Relaxed structures from a DFT study of an adlayer of tmeda on Ni-terminated δ-Ni2Si(100) (axes b < a < c)

They can include metastable forms and reference structures, such as a clean host or a free molecule. Learned potentials proposed many of the starting structures, and made any amorphous part.

A slab (C18H48N6Ni48Si24), relaxed in rev-vdW-DF2 with the first 32 atoms held:
144
Lattice="10.2355 0 0 -0.551 10.2207 0 0 0 27.5" pbc="T T F"
Ni 0.311 1.679 6
Ni 7.85 4.234 6
Ni 5.154 6.789 6
Ni 2.457 9.344 6
Ni 4.737 0.949 6.646
Ni 2.041 3.504 6.646
Ni 9.58 6.059 6.646
Ni 6.883 8.614 6.646
Si 9.008 0.055 6.872
Si 6.311 2.61 6.872
Si 3.615 5.165 6.872
Si 0.918 7.72 6.872
Si 2.542 1.332 7.232
Si -0.155 3.887 7.232
Si 7.384 6.443 7.232
Si 4.687 8.998 7.232
Ni 8.507 2.226 7.459
Ni 5.81 4.782 7.459
Ni 3.114 7.337 7.459
Ni 0.417 9.892 7.459
Ni 6.777 0.401 8.104
Ni 4.081 2.956 8.104
Ni 1.384 5.511 8.104
Ni 8.923 8.067 8.104
Ni 0.762 2.154 8.508
Ni 8.3 4.709 8.508
Ni 5.604 7.264 8.508
Ni 2.907 9.819 8.508
Ni 9.268 0.329 9.154
Ni 6.571 2.884 9.154
Ni 3.874 5.439 9.154
Ni 1.178 7.994 9.154
Si 4.999 1.225 9.343
Si 2.311 3.774 9.313
Si 9.833 6.341 9.321
Si 7.143 8.888 9.333
Si 6.06 5.05 9.697
Si 8.715 2.477 9.798
Si 3.343 7.565 9.797
Si 0.662 10.141 9.772
Ni 2.803 1.601 9.925
Ni 0.081 4.137 9.861
Ni 7.615 6.694 9.93
Ni 4.917 9.239 9.92
Ni 9.344 8.507 10.517
Ni 7.172 0.818 10.583
Ni 4.611 3.496 10.628
Ni 1.768 5.939 10.597
Ni 0.348 1.704 11.034
Ni 2.512 9.402 11.037
Ni 7.705 4.282 11.123
Ni 5.194 6.693 11.088
Ni 2.02 3.485 11.532
Ni 9.532 5.995 11.539
Ni 4.744 0.948 11.578
Ni 6.822 8.573 11.554
Si -0.168 3.852 12.124
Si 3.562 5.095 12.138
Si 8.386 10.203 12.142
Si 2.516 1.306 12.238
Ni 8.475 2.209 12.181
Ni 3.085 7.321 12.194
Si 0.841 7.604 12.193
Si 4.67 9.005 12.246
Ni 0.393 9.838 12.199
Si 6.234 2.588 12.263
Si 7.347 6.414 12.252
Ni 5.793 4.808 12.814
Ni 8.879 8.019 12.838
Ni 3.99 2.909 12.903
Ni 6.782 0.372 13.011
Ni 1.332 5.434 13.025
H 9.063 4.546 14.518
H 3.742 6.245 14.5
H 5.17 7.269 14.579
H 0.07 3.302 14.831
H 1.674 7.846 14.844
H 1.576 10.093 14.762
H 8.879 1.332 14.92
H 4.018 3.775 14.893
H 9.609 6.882 14.864
N 5.542 5.237 14.98
N 7.048 0.321 15.086
H 5.125 1.175 15.089
N 0.722 5.291 15.108
C 4.67 6.42 15.063
H 6.585 8.434 15.126
H 8.171 9.243 15.06
H 7.486 2.394 15.196
C 9.897 4.264 15.171
H 7.387 6.229 15.168
C 7.938 1.434 15.479
H 5.595 3.212 15.511
C 4.882 4.042 15.534
C 7.162 9.285 15.503
H 4.625 9.697 15.508
C 0.129 6.563 15.61
C 5.683 0.437 15.69
H 2.097 3.83 15.719
H 7.357 4.557 15.742
C 6.794 5.496 15.738
C 1.118 7.711 15.789
C 1.233 10.12 15.808
H 1.186 0.816 15.943
C 1.761 4.823 16.043
H 2.608 5.507 16.059
H 4.419 6.676 16.111
N 0.412 8.953 16.09
H 9.542 4.163 16.217
H 2.121 10.188 16.479
H 8.16 1.412 16.565
H 4.523 4.187 16.573
H 9.837 6.343 16.561
H 1.863 7.482 16.59
H 7.239 9.24 16.604
H 1.343 4.746 17.069
C 5.591 0.852 17.161
C 6.586 6.001 17.181
H 6.445 7.091 17.165
H 6.186 1.763 17.324
H 4.274 8.545 17.328
H 4.53 1.15 17.352
C -0.092 8.988 17.451
H 7.811 3.668 17.566
H 5.658 5.57 17.626
H 9.469 8.142 17.636
H 9.578 9.919 17.614
N 7.73 5.723 18.051
N 5.48 10.074 18.139
H 0.73 8.948 18.208
C 4.493 9.015 18.297
C 7.779 4.323 18.447
H 3.532 9.398 18.712
H 7.656 7.629 18.942
H 8.685 4.134 19.042
H 4.878 8.24 18.977
H 6.892 4.034 19.06
C 7.689 6.57 19.236
H 7.121 1.222 19.303
C 6.327 0.47 19.422
H 8.589 6.402 19.846
H 5.438 0.972 19.872
H 6.798 6.359 19.874
H 6.127 9.926 20.13

A slab (C18H48N6Ni48Si24), relaxed in rev-vdW-DF2 with the first 32 atoms held:
144
Lattice="10.2355 0 0 -0.551 10.2207 0 0 0 27.5" pbc="T T F"
Ni 0.311 1.679 6
Ni 7.85 4.234 6
Ni 5.154 6.789 6
Ni 2.457 9.344 6
Ni 4.737 0.949 6.646
Ni 2.041 3.504 6.646
Ni 9.58 6.059 6.646
Ni 6.883 8.614 6.646
Si 9.008 0.055 6.872
Si 6.311 2.61 6.872
Si 3.615 5.165 6.872
Si 0.918 7.72 6.872
Si 2.542 1.332 7.232
Si -0.155 3.887 7.232
Si 7.384 6.443 7.232
Si 4.687 8.998 7.232
Ni 8.507 2.226 7.459
Ni 5.81 4.782 7.459
Ni 3.114 7.337 7.459
Ni 0.417 9.892 7.459
Ni 6.777 0.401 8.104
Ni 4.081 2.956 8.104
Ni 1.384 5.511 8.104
Ni 8.923 8.067 8.104
Ni 0.762 2.154 8.508
Ni 8.3 4.709 8.508
Ni 5.604 7.264 8.508
Ni 2.907 9.819 8.508
Ni 9.268 0.329 9.154
Ni 6.571 2.884 9.154
Ni 3.874 5.439 9.154
Ni 1.178 7.994 9.154
Si 4.992 1.221 9.274
Si 2.298 3.775 9.286
Si 9.833 6.343 9.34
Si 7.154 8.882 9.347
Si 6.063 5.043 9.738
Si 8.723 2.464 9.793
Si 3.35 7.564 9.794
Si 0.635 10.134 9.777
Ni 2.779 1.589 9.887
Ni 0.077 4.145 9.877
Ni 7.622 6.692 9.941
Ni 4.931 9.243 9.873
Ni 7.203 0.802 10.598
Ni 4.562 3.474 10.577
Ni 1.785 5.944 10.59
Ni 9.31 8.494 10.594
Ni 0.335 1.736 11.035
Ni 2.482 9.369 11.034
Ni 7.836 4.281 11.056
Ni 5.216 6.735 11.089
Ni 4.693 0.936 11.477
Ni 2.031 3.487 11.499
Ni 9.565 6.038 11.581
Ni 6.859 8.594 11.589
Si 6.261 2.552 12.033
Si 3.597 5.106 12.109
Si 0.873 7.644 12.13
Si 4.643 8.982 12.136
Si 2.509 1.319 12.202
Si -0.162 3.872 12.158
Ni 3.103 7.306 12.243
Ni 0.371 9.882 12.166
Ni 8.479 2.21 12.253
Si 7.417 6.468 12.278
Si 8.329 10.213 12.293
Ni 5.868 4.76 12.587
Ni 4.018 2.898 12.853
Ni 6.603 0.396 12.995
Ni 1.413 5.414 12.994
Ni 8.953 8.09 13.059
H 4.001 3.662 14.541
H 5.441 2.538 14.638
H 4.516 6.138 14.64
H 5.054 8.232 14.641
H 0.845 9.915 14.579
H 7.663 3.48 14.734
H 9.494 6.005 14.657
H 1.315 7.628 14.681
H 6.784 8.554 14.738
H 4.218 1.044 14.826
H 9.908 3.539 14.776
N 5.898 4.565 14.779
H 1.355 2.997 14.949
N 6.074 0.002 15.035
C 4.99 3.454 15.04
H 10.075 0.344 15.129
N 1.094 5.091 15.074
H 7.848 5.196 15.094
H 3.533 9.551 15.063
H 6.154 6.563 15.2
C 5.815 8.79 15.198
C 0.609 3.715 15.322
C 7.248 4.311 15.334
C 5.356 5.822 15.277
N 9.707 8.454 15.258
C 0.055 9.807 15.341
C 4.637 0.215 15.417
H 8.013 0.692 15.428
C 0.035 6.059 15.437
C 0.56 7.484 15.474
H 2.726 6.253 15.751
C 7.012 0.774 15.87
H 6.734 1.826 15.859
H 2.94 4.492 15.882
C 2.227 5.31 15.987
H 4.758 3.321 16.118
H 5.014 5.741 16.328
H 8.223 7.347 16.293
H 5.797 8.51 16.267
H 0.443 3.559 16.409
H 9.834 5.772 16.414
C 8.764 8.295 16.379
H 8.053 9.119 16.392
H 0.483 9.981 16.353
H 1.029 7.705 16.456
H 3.43 8.102 16.733
C 7.392 3.974 16.847
H 7.02 0.412 16.918
C 4.36 0.496 16.895
H 8.094 3.129 16.902
H 3.264 0.695 16.992
H 1.872 5.332 17.04
H 4.862 1.432 17.188
H 6.433 3.594 17.27
H 9.316 8.295 17.344
H 6.483 6.514 17.476
N 7.948 5.011 17.731
C 3.449 8.481 17.764
N 4.25 9.689 17.84
H 2.395 8.651 18.087
C 6.959 5.931 18.271
H 9.49 3.757 18.431
H 3.884 7.701 18.408
C 8.689 4.397 18.827
H 6.158 5.403 18.842
H 7.454 6.638 18.953
C 4.281 10.205 19.198
H 5.505 0.853 19.253
H 9.15 5.182 19.446
H 8.043 3.774 19.489
H 3.826 0.301 19.559
H 4.658 9.43 19.881

A slab (C18H48N6Ni48Si24), relaxed in rev-vdW-DF2 with the first 32 atoms held:
144
Lattice="10.2355 0 0 -0.551 10.2207 0 0 0 27.5" pbc="T T F"
Ni 0.311 1.679 6
Ni 7.85 4.234 6
Ni 5.154 6.789 6
Ni 2.457 9.344 6
Ni 4.737 0.949 6.646
Ni 2.041 3.504 6.646
Ni 9.58 6.059 6.646
Ni 6.883 8.614 6.646
Si 9.008 0.055 6.872
Si 6.311 2.61 6.872
Si 3.615 5.165 6.872
Si 0.918 7.72 6.872
Si 2.542 1.332 7.232
Si -0.155 3.887 7.232
Si 7.384 6.443 7.232
Si 4.687 8.998 7.232
Ni 8.507 2.226 7.459
Ni 5.81 4.782 7.459
Ni 3.114 7.337 7.459
Ni 0.417 9.892 7.459
Ni 6.777 0.401 8.104
Ni 4.081 2.956 8.104
Ni 1.384 5.511 8.104
Ni 8.923 8.067 8.104
Ni 0.762 2.154 8.508
Ni 8.3 4.709 8.508
Ni 5.604 7.264 8.508
Ni 2.907 9.819 8.508
Ni 9.268 0.329 9.154
Ni 6.571 2.884 9.154
Ni 3.874 5.439 9.154
Ni 1.178 7.994 9.154
Si 4.998 1.224 9.338
Si 2.299 3.775 9.321
Si 9.833 6.33 9.31
Si 7.141 8.886 9.318
Si 6.061 5.043 9.708
Si 8.72 2.473 9.8
Si 3.351 7.574 9.78
Si 0.661 10.153 9.77
Ni 2.8 1.605 9.931
Ni 0.07 4.127 9.914
Ni 7.62 6.694 9.92
Ni 4.922 9.243 9.92
Ni 9.346 8.522 10.503
Ni 7.188 0.827 10.595
Ni 4.601 3.477 10.621
Ni 1.777 5.941 10.57
Ni 0.354 1.72 11.04
Ni 2.5 9.408 11.034
Ni 7.741 4.28 11.105
Ni 5.21 6.706 11.076
Ni 9.541 5.998 11.527
Ni 6.839 8.58 11.539
Ni 4.741 0.932 11.574
Ni 2.016 3.504 11.552
Si 3.573 5.113 12.082
Si 0.857 7.644 12.072
Si 8.94 -0.001 12.156
Si 2.515 1.311 12.248
Ni 8.5 2.228 12.216
Si 6.257 2.556 12.201
Si -0.139 3.88 12.244
Si 7.346 6.411 12.239
Ni 3.108 7.335 12.168
Si 4.688 8.995 12.243
Ni 0.388 9.859 12.216
Ni 5.793 4.772 12.733
Ni 8.891 8.025 12.803
Ni 4.003 2.899 12.896
Ni 6.785 0.355 13.017
Ni 1.381 5.53 13.004
H 3.747 3.675 14.64
H 3.792 6.076 14.582
H 9.22 6.618 14.583
H 0.956 7.979 14.631
H 9.4 4.861 14.763
H 5.298 6.964 14.796
N 5.487 4.873 14.884
H 4.975 0.741 15.04
H 6.703 8.265 15.038
H 8.206 9.2 14.976
N 7 0.142 15.095
H 8.73 1.338 15.071
H 5.275 2.782 15.06
N 0.936 5.945 15.058
H 1.587 9.921 15.096
C 4.689 3.688 15.249
H 7.456 4.188 15.15
C 9.71 5.826 15.182
C 4.727 6.1 15.159
H 7.235 2.225 15.388
C 1.354 7.331 15.428
H 2.45 7.396 15.375
C 7.21 9.145 15.449
H 1.316 3.927 15.53
H 7.192 5.898 15.5
H 4.681 9.288 15.471
C 7.771 1.296 15.605
C 6.768 4.894 15.637
C 5.61 0.084 15.658
H 0.613 0.092 15.945
C 1.517 4.922 15.954
H 2.595 5.067 16.039
C 1.159 10.175 16.077
H 9.397 5.874 16.236
H 4.503 6.214 16.239
H 4.363 3.697 16.309
H 2.138 0.922 16.385
H 7.321 9.064 16.547
H 7.955 1.203 16.694
H -0.234 7.941 16.79
C 0.878 7.861 16.783
H 1.07 4.972 16.966
C 5.407 0.496 17.116
C 6.658 4.548 17.136
N 1.476 9.164 17.086
H 6.485 3.468 17.239
H 4.304 0.509 17.281
H 5.753 1.532 17.253
H 5.138 8.023 17.252
H 7.667 6.94 17.522
H 5.781 5.051 17.605
H 1.159 7.172 17.6
N 7.889 4.871 17.858
N 5.521 9.899 18.132
C 4.956 8.556 18.195
C 7.889 6.241 18.341
H 3.859 8.566 18.371
C 1.035 9.612 18.398
H -0.069 9.767 18.446
H 8.25 2.916 18.537
H 2.075 0.344 18.651
H 8.878 6.499 18.749
C 8.165 3.938 18.936
H 5.445 7.994 19.002
H 7.13 6.401 19.142
H 1.31 8.868 19.163
C 5.982 0.325 19.432
H 6.447 1.321 19.39
H 9.123 4.199 19.411
H 7.379 3.944 19.728
H 4.928 0.452 19.776
H 5.964 9.947 20.185
